Relaxed structures: Pnma GdAlO3(110) on R3m InSe(0001)

2 cells of GdAlO3(110) on 7 of InSe(0001), with [001] along [41-50]; the film is strained by +2.0% and +1.4% in the plane and −0.3% along its normal. The learned potential PET-MAD placed the film on the substrate, for up to three pairs of terminations. DFT then relaxed up to 6 Å on each side of the interface, with the rest of the substrate held and the rest of the film rigid, and the same atoms of each slab alone.

The interface (36 Al, 36 Gd, 42 In, 108 O and 42 Se atoms), relaxed in r2SCAN+rVV10:
264
Lattice="-2.011 10.4495 0 -8.044 -6.9663 0 0 0 57.6" pbc="T T F"
Se -8.039 -6.96 6.65
Se -6.028 -3.477 6.65
Se -8.039 0.006 6.65
Se -4.017 0.006 6.65
Se -6.028 3.489 6.65
Se -2.006 3.489 6.65
Se -4.017 6.972 6.65
In -8.039 -4.638 7.923
In -6.028 -1.155 7.923
In -2.006 -1.155 7.923
In -8.039 2.328 7.923
In -4.017 2.328 7.923
In -6.028 5.812 7.923
In -2.006 5.812 7.923
In -8.044 -4.644 10.718
In -6.033 -1.161 10.718
In -2.011 -1.161 10.718
In -8.044 2.322 10.718
In -4.022 2.322 10.718
In -6.033 5.805 10.718
In -2.011 5.805 10.718
Se -6.033 -3.483 11.989
Se -8.044 0 11.989
Se -4.022 0 11.989
Se 0 0 11.989
Se -6.033 3.483 11.989
Se -2.011 3.483 11.989
Se -4.022 6.966 11.989
Se -8.044 -4.644 15.093
Se -6.033 -1.161 15.093
Se -2.011 -1.161 15.093
Se -8.044 2.322 15.093
Se -4.022 2.322 15.093
Se -6.033 5.805 15.093
Se -2.011 5.805 15.093
In -8.044 -2.322 16.363
In -4.022 -2.322 16.363
In -6.033 1.161 16.363
In -2.011 1.161 16.363
In -8.044 4.644 16.363
In -4.022 4.644 16.363
In -2.011 8.127 16.363
In -8.044 -2.322 19.151
In -4.022 -2.322 19.151
In -6.033 1.161 19.151
In -2.011 1.161 19.151
In -8.044 4.644 19.151
In -4.022 4.644 19.151
In -2.011 8.127 19.151
Se -8.044 -4.644 20.421
Se -6.033 -1.161 20.421
Se -2.011 -1.161 20.421
Se -8.044 2.322 20.421
Se -4.022 2.322 20.421
Se -6.033 5.805 20.421
Se -2.011 5.805 20.421
Se -8.044 -2.322 23.525
Se -4.022 -2.322 23.525
Se -6.033 1.161 23.525
Se -2.011 1.161 23.525
Se -8.044 4.644 23.525
Se -4.022 4.644 23.525
Se -2.011 8.127 23.525
In -8.045 -6.957 24.778
In -6.022 -3.486 24.81
In -8.039 0.006 24.775
In -4.016 -0.004 24.803
In -6.035 3.477 24.828
In -2.024 3.48 24.759
In -4.021 6.965 24.791
In -2.172 3.439 27.512
In -8.049 -6.855 27.559
In -5.946 -3.52 27.61
In -4.013 -0.034 27.595
In -7.959 0.085 27.553
In -6.041 3.453 27.643
In -4.1 6.932 27.584
Se -8.11 -2.346 28.589
Se -2.006 8.159 28.755
Se -4.001 -2.322 28.923
Se -5.98 1.12 28.909
Se -2.022 1.191 28.887
Se -8.04 4.641 28.895
Se -4.046 4.648 28.909
O -6.108 -2.852 31.239
O -7.169 2.564 31.227
Gd -8.299 -2.859 31.532
Gd -9.352 2.341 31.504
O -7.706 -5.906 31.742
O -8.639 -0.668 31.774
O -1.567 -0.749 31.897
O -2.539 4.506 31.892
Al -5.351 -2.506 32.714
Al -1.246 0.861 32.689
Al -6.383 2.754 32.717
Al -2.215 6.102 32.701
O -0.725 2.71 33.319
O -1.727 7.943 33.308
O -4.45 -1.216 33.53
O -2.864 1.168 33.521
O -5.445 4.01 33.543
O -3.846 6.382 33.54
Gd -6.514 -5.341 33.556
O -4.7 -3.895 33.619
Gd -7.489 -0.135 33.619
O -5.722 1.338 33.586
O -6.908 -2.346 33.709
Gd -2.14 -1.814 33.735
O -7.918 2.9 33.734
Gd -3.139 3.428 33.725
O -0.428 0.036 34.104
O -1.421 5.261 34.114
Al -4.3 0.439 34.504
Al -5.3 5.655 34.517
Al -8.363 -3.057 34.788
Al -9.369 2.181 34.786
O -7.169 -4.337 35.469
O -8.186 0.897 35.484
Gd -5.391 -2.514 35.628
Gd -6.399 2.722 35.631
O -3.011 -0.495 35.702
O -1.78 3.191 35.725
O -4.011 4.727 35.707
O -2.787 8.419 35.722
O -5.734 -0.255 35.755
O -4.223 1.976 35.754
O -6.727 4.968 35.776
O -5.222 7.202 35.761
Gd -1.238 0.991 35.973
Gd -2.25 6.219 35.975
O -7.919 -1.8 36.128
O -8.939 3.427 36.136
Al -6.336 -5.373 36.832
Al -2.307 -1.901 36.802
Al -7.344 -0.146 36.839
Al -3.312 3.321 36.8
O -5.673 -3.705 37.555
O -6.678 1.52 37.555
Gd -4.465 0.453 37.707
Gd -5.47 5.678 37.707
O -7.985 -5.221 37.817
O -8.99 0.004 37.817
O -1.328 -0.614 37.886
O -2.683 1.852 37.912
O -2.334 4.611 37.886
O -3.688 7.076 37.912
O -3.806 -1.714 37.988
O -4.811 3.511 37.988
Gd -8.2 -2.983 38.087
Gd -9.205 2.241 38.087
O -6.512 -1.148 38.227
O -7.518 4.076 38.227
Al -5.306 -2.483 38.966
Al -1.284 0.999 38.967
Al -6.312 2.742 38.966
Al -2.29 6.224 38.967
O -5.105 1.407 39.705
O -6.111 6.632 39.705
Gd -2.414 -1.984 39.844
Gd -3.42 3.24 39.844
O -6.806 -3.253 39.943
O -7.812 1.972 39.943
O -7.928 -6.818 40.02
O -8.934 -1.593 40.02
O -1.242 2.612 40.048
O -2.248 7.836 40.048
O -2.628 0.253 40.116
O -3.633 5.478 40.116
Gd -7.154 -0.195 40.225
Gd -8.159 5.03 40.225
O -4.941 -1.262 40.378
O -5.946 3.963 40.378
Al -8.306 -3.061 41.108
Al -4.285 0.423 41.109
Al -9.312 2.164 41.108
Al -5.29 5.647 41.109
O -3.628 2.107 41.84
O -4.634 7.331 41.84
Gd -1.415 1.04 41.992
Gd -2.42 6.265 41.992
O -5.94 0.591 42.101
O -6.946 5.816 42.101
O -7.677 -4.528 42.197
O -7.328 -1.768 42.17
O -8.682 0.697 42.197
O -8.333 3.457 42.17
O -1.762 4.098 42.272
O -2.767 9.323 42.272
Gd -5.149 -2.397 42.372
Gd -6.155 2.828 42.372
O -3.462 -0.561 42.512
O -4.468 4.663 42.512
Al -6.278 -5.38 43.251
Al -2.256 -1.896 43.25
Al -7.284 -0.155 43.251
Al -3.262 3.329 43.25
O -2.055 1.994 43.989
O -3.061 7.219 43.989
Gd -8.414 -3.139 44.129
Gd -9.419 2.086 44.129
O -3.756 -2.666 44.228
O -4.762 2.559 44.228
O -6.236 -3.768 44.333
O -5.884 -1.006 44.304
O -7.242 1.457 44.333
O -6.889 4.219 44.304
O -7.622 -6.126 44.401
O -8.627 -0.901 44.401
Gd -4.104 0.392 44.509
Gd -5.109 5.617 44.509
O -1.891 -0.675 44.663
O -2.896 4.55 44.663
Al -5.245 -2.475 45.417
Al -1.234 1.004 45.382
Al -6.251 2.749 45.417
Al -2.24 6.229 45.382
O -0.625 2.682 46.041
O -1.631 7.906 46.041
Gd -6.333 -5.364 46.201
Gd -7.339 -0.139 46.201
O -2.871 1.145 46.407
O -3.877 6.37 46.407
O -4.582 -3.913 46.508
O -6.775 -2.305 46.502
O -4.307 -1.144 46.46
O -5.587 1.312 46.508
O -7.781 2.92 46.502
O -5.313 4.081 46.46
Gd -2.153 -1.848 46.584
Gd -3.158 3.376 46.584
O -0.4 -0.027 46.751
O -1.405 5.198 46.751
Al -8.236 -3.074 47.411
Al -9.241 2.151 47.411
Al -4.252 0.432 47.697
Al -5.258 5.656 47.697
O -7.11 -4.442 48.063
O -8.116 0.782 48.063
Gd -5.417 -2.551 48.454
Gd -6.422 2.674 48.454
O -1.64 3.122 48.465
O -2.645 8.347 48.465
O -2.788 -0.432 48.591
O -3.794 4.792 48.591
O -5.666 -0.335 48.716
Gd -0.995 0.953 48.651
O -4.154 2.117 48.658
O -6.672 4.89 48.716
Gd -2 6.178 48.651
O -5.159 7.342 48.658
O -7.857 -1.896 48.896
O -8.862 3.329 48.896
Al -6.287 -5.216 49.502
Al -2.172 -1.864 49.477
Al -7.292 0.008 49.502
Al -3.177 3.36 49.477
O -6.007 -3.586 50.278
O -7.013 1.638 50.278
O -7.876 -5.421 50.452
O -8.881 -0.196 50.452
Gd -8.273 -3.265 50.623
Gd -9.279 1.96 50.623
O -2.353 3.69 50.93
O -3.358 8.915 50.93

The strained slab of Pnma GdAlO3(110) alone (36 Al, 36 Gd and 108 O atoms), relaxed in r2SCAN+rVV10:
180
Lattice="-2.011 10.4495 0 -8.044 -6.9663 0 0 0 33.6" pbc="T T F"
O -6.12 -2.788 6.94
O -7.126 2.437 6.94
Gd -8.27 -2.85 7.239
Gd -9.276 2.375 7.239
O -7.648 -5.886 7.438
O -8.653 -0.661 7.438
O -1.51 -0.728 7.593
O -2.516 4.497 7.593
Al -5.327 -2.47 8.401
Al -1.195 0.875 8.387
Al -6.332 2.755 8.401
Al -2.2 6.1 8.387
O -0.675 2.741 9.005
O -1.68 7.966 9.005
O -4.409 -1.195 9.228
O -2.811 1.183 9.224
O -5.415 4.029 9.228
O -3.817 6.407 9.224
Gd -6.466 -5.313 9.265
O -4.671 -3.865 9.303
Gd -7.471 -0.089 9.265
O -5.677 1.36 9.303
O -6.882 -2.301 9.406
Gd -2.104 -1.791 9.427
O -7.887 2.924 9.406
Gd -3.11 3.433 9.427
O -0.38 0.063 9.803
O -1.385 5.288 9.803
Al -4.261 0.455 10.205
Al -5.266 5.68 10.205
Al -8.324 -3.023 10.483
Al -9.329 2.202 10.483
O -7.131 -4.308 11.164
O -8.136 0.917 11.164
Gd -5.351 -2.483 11.32
Gd -6.357 2.741 11.32
O -2.966 -0.472 11.396
O -4.179 2.003 11.45
O -1.74 3.217 11.414
O -3.972 4.753 11.397
O -5.185 7.227 11.45
O -2.745 8.441 11.414
O -5.684 -0.233 11.459
O -6.689 4.992 11.459
Gd -1.2 1.016 11.669
Gd -2.205 6.241 11.669
O -7.884 -1.777 11.828
O -8.889 3.448 11.828
Al -6.293 -5.347 12.526
Al -2.265 -1.877 12.495
Al -7.298 -0.123 12.526
Al -3.27 3.347 12.495
O -5.628 -3.679 13.248
O -6.634 1.546 13.248
Gd -4.42 0.479 13.4
Gd -5.426 5.704 13.4
O -7.94 -5.195 13.509
O -8.946 0.03 13.509
O -1.284 -0.587 13.578
O -2.639 1.878 13.605
O -2.289 4.637 13.578
O -3.644 7.102 13.605
O -3.762 -1.688 13.68
O -4.767 3.537 13.68
Gd -8.155 -2.957 13.78
Gd -9.161 2.267 13.78
O -6.468 -1.122 13.92
O -7.474 4.103 13.92
Al -5.262 -2.457 14.658
Al -1.24 1.025 14.659
Al -6.268 2.768 14.658
Al -2.246 6.25 14.659
O -5.061 1.433 15.397
O -6.066 6.658 15.397
Gd -2.37 -1.958 15.537
Gd -3.375 3.267 15.537
O -6.762 -3.227 15.636
O -7.767 1.998 15.636
O -7.884 -6.792 15.713
O -8.89 -1.567 15.713
O -1.198 2.638 15.741
O -2.204 7.862 15.741
O -2.584 0.28 15.809
O -3.589 5.504 15.809
Gd -7.109 -0.169 15.917
Gd -8.115 5.056 15.917
O -4.896 -1.236 16.071
O -5.902 3.989 16.071
Al -8.262 -3.035 16.801
Al -4.24 0.449 16.802
Al -9.268 2.19 16.801
Al -5.246 5.673 16.802
O -3.584 2.133 17.532
O -4.589 7.357 17.532
Gd -1.37 1.066 17.684
Gd -2.376 6.291 17.684
O -5.896 0.617 17.793
O -6.901 5.842 17.793
O -7.633 -4.502 17.889
O -7.283 -1.742 17.862
O -8.638 0.723 17.889
O -8.289 3.483 17.862
O -1.717 4.124 17.965
O -2.723 9.349 17.965
Gd -5.105 -2.37 18.064
Gd -6.111 2.854 18.064
O -3.418 -0.535 18.204
O -4.424 4.69 18.204
Al -6.234 -5.354 18.944
Al -2.212 -1.87 18.943
Al -7.24 -0.129 18.944
Al -3.218 3.355 18.943
O -2.011 2.021 19.682
O -3.017 7.245 19.682
Gd -8.369 -3.113 19.821
Gd -9.375 2.112 19.821
O -3.712 -2.64 19.92
O -4.717 2.585 19.92
O -6.192 -3.742 20.025
O -5.84 -0.98 19.997
O -7.197 1.483 20.025
O -6.845 4.245 19.997
O -7.578 -6.1 20.093
O -8.583 -0.875 20.093
Gd -4.059 0.418 20.202
Gd -5.065 5.643 20.202
O -1.846 -0.649 20.355
O -2.852 4.576 20.355
Al -5.201 -2.449 21.109
Al -1.19 1.031 21.075
Al -6.207 2.775 21.109
Al -2.195 6.255 21.075
O -0.581 2.708 21.733
O -1.586 7.932 21.733
Gd -6.289 -5.338 21.894
Gd -7.295 -0.113 21.894
O -2.827 1.171 22.1
O -3.833 6.396 22.1
O -4.538 -3.887 22.201
O -6.731 -2.279 22.194
O -4.263 -1.118 22.152
O -5.543 1.338 22.201
O -7.736 2.946 22.194
O -5.269 4.107 22.152
Gd -2.109 -1.822 22.276
Gd -3.114 3.403 22.276
O -0.356 -0.001 22.444
O -1.361 5.224 22.444
Al -8.191 -3.047 23.104
Al -9.197 2.177 23.104
Al -4.208 0.458 23.39
Al -5.214 5.682 23.39
O -7.066 -4.416 23.755
O -8.072 0.808 23.755
Gd -5.373 -2.525 24.147
Gd -6.378 2.7 24.147
O -1.596 3.148 24.157
O -2.601 8.373 24.157
O -2.744 -0.406 24.283
Gd -0.95 0.979 24.343
O -3.75 4.818 24.283
Gd -1.956 6.204 24.343
O -5.622 -0.309 24.408
O -4.109 2.143 24.351
O -6.627 4.916 24.408
O -5.115 7.368 24.351
O -7.813 -1.87 24.588
O -8.818 3.355 24.588
Al -6.242 -5.19 25.194
Al -2.127 -1.838 25.169
Al -7.248 0.035 25.194
Al -3.133 3.386 25.169
O -5.963 -3.56 25.971
O -6.968 1.664 25.971
O -7.832 -5.395 26.144
O -8.837 -0.17 26.144
Gd -8.229 -3.239 26.316
Gd -9.234 1.986 26.316
O -2.308 3.716 26.622
O -3.314 8.941 26.622

The strained slab of Pnma GdAlO3(110) alone (36 Al, 36 Gd and 108 O atoms), relaxed in r2SCAN+rVV10:
180
Lattice="-2.011 10.4495 0 -8.044 -6.9663 0 0 0 33.6" pbc="T T F"
O -5.452 6.256 7.305
Gd -3.893 -1.079 7.442
O -4.387 1.04 7.35
O -2.697 3.525 7.446
Gd -4.911 4.16 7.441
O -5.664 -2.391 7.469
O -6.653 2.812 7.466
O -3.703 8.726 7.46
Al -4.849 -3.797 8.316
Al -5.834 1.42 8.329
Al -0.986 -0.593 8.556
Al -1.992 4.645 8.553
O -8.178 -6.055 8.85
O -9.181 -0.824 8.861
Gd -6.979 -1.786 9.218
Gd -7.979 3.436 9.211
Gd -2.829 1.935 9.264
O -3.578 4.931 9.35
Gd -3.834 7.161 9.315
O -6.389 -3.993 9.394
O -3.96 -2.635 9.43
O -2.571 -0.3 9.352
O -5.295 -0.238 9.385
O -7.389 1.237 9.403
O -4.96 2.592 9.439
O -6.297 4.982 9.381
O -1.03 3.574 9.61
O -2.034 8.798 9.62
Al -7.9 -4.718 10.311
Al -8.899 0.51 10.319
Al -3.902 -1.075 10.466
Al -4.903 4.149 10.468
O -7.734 -0.717 11.168
O -8.742 4.504 11.161
Gd -5.022 -4.12 11.31
Gd -6.024 1.11 11.317
O -1.356 1.582 11.295
O -2.359 6.804 11.301
O -2.509 -1.994 11.468
O -5.275 -1.838 11.541
O -3.835 0.439 11.547
O -3.519 3.237 11.477
O -6.282 3.392 11.541
O -4.84 5.671 11.541
Gd -0.693 -0.599 11.693
Gd -1.696 4.618 11.692
O -7.502 -3.378 11.767
O -8.508 1.847 11.772
Al -6.876 -1.72 12.544
Al -2.849 1.752 12.489
Al -7.882 3.505 12.543
Al -3.852 6.975 12.497
O -6.201 -0.053 13.271
O -7.207 5.171 13.271
Gd -3.987 -1.12 13.423
Gd -4.993 4.105 13.423
O -8.513 -1.569 13.533
O -9.518 3.656 13.533
O -2.206 0.279 13.629
O -1.857 3.038 13.602
O -3.211 5.503 13.629
O -2.862 8.263 13.602
O -4.334 1.938 13.704
O -5.34 7.163 13.704
Gd -7.722 -4.557 13.804
Gd -8.728 0.668 13.804
O -6.035 -2.721 13.944
O -7.041 2.503 13.944
Al -4.829 -4.056 14.682
Al -0.807 -0.574 14.683
Al -5.835 1.169 14.682
Al -1.813 4.651 14.683
O -4.628 -0.166 15.421
O -5.634 5.059 15.421
Gd -2.942 1.667 15.56
Gd -3.948 6.892 15.56
O -6.329 -4.826 15.659
O -8.457 -3.166 15.736
O -7.335 0.399 15.659
O -9.462 2.059 15.736
O -2.151 -1.319 15.832
O -0.765 1.039 15.764
O -3.156 3.905 15.832
O -1.771 6.263 15.764
Gd -6.676 -1.768 15.941
Gd -7.682 3.457 15.941
O -4.464 -2.835 16.095
O -5.469 2.39 16.095
Al -7.829 -4.634 16.824
Al -3.807 -1.15 16.826
Al -8.835 0.591 16.824
Al -4.813 4.074 16.826
O -3.151 0.534 17.556
O -4.157 5.758 17.556
Gd -0.937 -0.533 17.708
Gd -1.943 4.692 17.708
O -5.463 -0.982 17.817
O -6.468 4.243 17.817
O -7.2 -6.101 17.913
O -6.851 -3.341 17.886
O -8.205 -0.876 17.913
O -7.856 1.884 17.886
O -1.284 2.525 17.988
O -2.29 7.75 17.988
Gd -4.672 -3.97 18.088
Gd -5.678 1.255 18.088
O -2.985 -2.134 18.228
O -3.991 3.09 18.228
Al -6.807 -1.728 18.967
Al -2.785 1.756 18.966
Al -7.812 3.496 18.967
Al -3.79 6.98 18.966
O -1.578 0.421 19.706
O -2.584 5.646 19.706
Gd -7.936 -4.712 19.845
Gd -8.942 0.513 19.845
O -4.285 0.986 19.944
O -5.29 6.211 19.944
O -5.407 -2.579 20.021
O -6.765 -0.116 20.049
O -6.412 2.646 20.021
O -7.77 5.109 20.049
O -8.15 -2.474 20.117
O -9.156 2.751 20.117
Gd -3.626 -1.181 20.225
Gd -4.632 4.044 20.225
O -2.419 2.977 20.379
O -3.425 8.201 20.379
Al -0.754 -0.564 21.106
Al -1.759 4.661 21.106
Al -4.757 -4.042 21.153
Al -5.763 1.183 21.153
O -8.146 -5.836 21.834
O -9.151 -0.611 21.834
Gd -6.946 -1.687 21.919
Gd -7.952 3.538 21.919
O -3.743 -2.74 22.083
O -2.384 -0.414 22.054
O -4.749 2.485 22.083
O -3.39 4.811 22.054
O -5.136 -0.333 22.189
O -6.142 4.892 22.189
Gd -2.583 1.846 22.346
Gd -3.589 7.071 22.346
O -6.251 -3.837 22.36
O -7.256 1.387 22.36
O -0.894 3.692 22.507
O -1.899 8.917 22.507
Al -3.698 -1.217 23.17
Al -4.703 4.008 23.17
Al -7.753 -4.546 23.317
Al -8.759 0.679 23.317
O -7.557 -0.677 23.988
O -8.563 4.547 23.988
O -3.675 0.358 24.223
O -1.204 1.654 24.22
O -3.281 3.204 24.222
O -4.68 5.582 24.223
O -2.209 6.879 24.22
O -4.286 8.429 24.222
O -4.976 -2.062 24.328
Gd -5.796 0.957 24.301
O -5.982 3.163 24.328
Gd -6.801 6.182 24.301
Gd -1.601 4.701 24.474
Gd -2.607 9.926 24.474
O -7.47 -3.229 24.811
O -8.475 1.996 24.811
Al -6.58 -1.733 25.071
Al -7.586 3.492 25.071
Al -2.728 1.492 25.33
Al -3.733 6.717 25.33
O -5.878 -0.554 26.133
O -6.884 4.671 26.133
Gd -3.66 -1.241 26.155
O -1.918 0.067 26.16
Gd -4.665 3.984 26.155
O -2.923 5.291 26.16
O -4.048 1.971 26.398
O -5.054 7.196 26.398
